Relaxed structures: P63/mmc V2GaC(0001) on P63/mmc V2AlC(0001)

7 cells of V2GaC(0001) on 7 of V2AlC(0001), with [4-510] along [5-4-10]; the film is strained by −1.1% and −1.1% in the plane and +0.9% along its normal. The learned potential PET-MAD placed the film on the substrate, for up to three pairs of terminations. DFT then relaxed up to 6 Å on each side of the interface, with the rest of the substrate held and the rest of the film rigid, and the same atoms of each slab alone.

The interface (14 Al, 28 C, 14 Ga and 56 V atoms), relaxed in r2SCAN+rVV10:
112
Lattice="-1.4399 7.4818 0 -5.7595 -4.9878 0 0 0 38.4" pbc="T T F"
Al -5.758 -3.321 7.169
Al -4.318 -0.827 7.169
Al -1.438 -0.827 7.169
Al -5.758 1.667 7.169
Al -2.878 1.667 7.169
Al -4.318 4.161 7.169
Al -1.438 4.161 7.169
V -5.759 -1.661 9.373
V -2.879 -1.661 9.373
V -4.319 0.833 9.373
V -1.439 0.833 9.373
V -5.759 3.327 9.373
V -2.879 3.327 9.373
V -1.439 5.821 9.373
C -5.759 -4.984 10.496
C -4.319 -2.49 10.496
C -5.759 0.004 10.496
C -2.88 0.003 10.496
C -4.319 2.497 10.496
C -1.44 2.497 10.496
C -2.88 4.991 10.496
V -5.759 -3.323 11.629
V -4.319 -0.829 11.629
V -1.439 -0.829 11.629
V -5.759 1.665 11.629
V -2.879 1.665 11.629
V -4.319 4.159 11.629
V -1.439 4.159 11.629
Al -5.76 -1.663 13.777
Al -2.88 -1.663 13.777
Al -4.32 0.831 13.777
Al -1.44 0.831 13.777
Al -5.76 3.325 13.777
Al -2.88 3.325 13.777
Al -1.44 5.819 13.777
V -5.759 -3.316 15.926
V -4.307 -0.827 15.925
V -1.432 -0.837 15.928
V -5.77 1.671 15.926
V -2.89 1.658 15.928
V -1.443 4.142 15.925
V -4.319 4.155 15.929
C -5.76 0.001 17.018
C -4.295 -2.451 17.057
C -2.878 0.006 17.059
C -0.008 -0.001 17.058
C -4.369 2.493 17.06
C -1.434 2.488 17.057
C -2.854 4.945 17.058
V -5.759 -1.628 18.195
V -2.774 -1.646 18.184
V -4.349 0.812 18.198
V -1.442 0.833 18.198
V -2.914 3.223 18.185
V -5.831 3.409 18.182
V -1.411 5.806 18.197
V -3.608 -1.779 20.444
V -0.874 -0.688 20.422
V -3.068 1.106 20.422
V -0.423 2.111 20.421
V -5.303 2.788 20.447
V -2.66 4.021 20.446
V -5.775 0.012 20.496
C -5.551 -4.406 21.554
C -5.193 -1.543 21.611
C -2.514 -0.467 21.555
C -4.72 1.295 21.611
C -2.062 2.416 21.555
C -4.338 4.17 21.555
C -1.655 5.273 21.611
V -4.541 -3.091 22.696
V -4.121 -0.234 22.709
V -1.456 0.844 22.681
V -6.392 1.567 22.709
V -3.706 2.633 22.697
V -1.057 3.689 22.709
V -3.323 5.481 22.696
Ga -3.516 -1.776 24.802
Ga -0.842 -0.694 24.796
Ga -5.775 0.013 24.801
Ga -3.095 1.081 24.796
Ga -0.43 2.145 24.796
Ga -5.356 2.864 24.802
Ga -2.694 3.939 24.802
V -4.541 -3.077 26.896
V -4.13 -0.226 26.896
V -1.456 0.842 26.896
V -6.393 1.555 26.896
V -3.719 2.624 26.896
V -1.044 3.693 26.896
V -3.307 5.474 26.896
C -5.57 -4.383 28.014
C -5.159 -1.533 28.014
C -2.484 -0.464 28.014
C -4.747 1.317 28.014
C -2.073 2.386 28.014
C -4.336 4.167 28.014
C -1.662 5.236 28.014
V -3.511 -1.769 29.128
V -0.837 -0.7 29.128
V -5.774 0.012 29.128
V -3.1 1.081 29.128
V -0.426 2.15 29.128
V -5.362 2.863 29.128
V -2.688 3.931 29.128
Ga -4.539 -3.069 31.23
Ga -4.127 -0.219 31.23
Ga -1.453 0.85 31.23
Ga -6.39 1.562 31.23
Ga -3.716 2.631 31.23
Ga -1.042 3.7 31.23
Ga -3.304 5.481 31.23

The strained slab of P63/mmc V2GaC(0001) alone (14 C, 14 Ga and 28 V atoms), relaxed in r2SCAN+rVV10:
56
Lattice="-1.4399 7.4818 0 -5.7595 -4.9878 0 0 0 24" pbc="T T F"
V -3.517 -1.77 6.654
V -0.843 -0.701 6.654
V -5.78 0.011 6.654
V -3.106 1.08 6.654
V -0.432 2.149 6.654
V -5.368 2.861 6.654
V -2.694 3.93 6.654
C -5.573 -4.382 7.694
C -5.162 -1.532 7.694
C -2.488 -0.463 7.694
C -4.75 1.319 7.694
C -2.076 2.388 7.694
C -4.339 4.169 7.694
C -1.665 5.238 7.694
V -4.544 -3.074 8.833
V -4.132 -0.224 8.833
V -1.458 0.845 8.833
V -6.395 1.557 8.833
V -3.721 2.626 8.833
V -1.047 3.695 8.833
V -3.309 5.476 8.833
Ga -3.515 -1.77 10.943
Ga -0.841 -0.701 10.943
Ga -5.777 0.012 10.943
Ga -3.103 1.08 10.943
Ga -0.429 2.149 10.943
Ga -5.366 2.862 10.943
Ga -2.692 3.931 10.943
V -4.543 -3.079 13.032
V -4.132 -0.229 13.032
V -1.458 0.84 13.032
V -6.395 1.553 13.032
V -3.721 2.621 13.032
V -1.046 3.69 13.032
V -3.309 5.472 13.032
C -5.572 -4.386 14.15
C -5.16 -1.535 14.15
C -2.486 -0.467 14.15
C -4.749 1.315 14.15
C -2.075 2.384 14.15
C -4.338 4.165 14.15
C -1.664 5.234 14.15
V -3.513 -1.771 15.263
V -0.839 -0.703 15.263
V -5.776 0.01 15.263
V -3.102 1.079 15.263
V -0.428 2.148 15.263
V -5.364 2.86 15.263
V -2.69 3.929 15.263
Ga -4.541 -3.072 17.365
Ga -4.129 -0.221 17.365
Ga -1.455 0.847 17.365
Ga -6.392 1.56 17.365
Ga -3.718 2.629 17.365
Ga -1.044 3.698 17.365
Ga -3.306 5.479 17.365
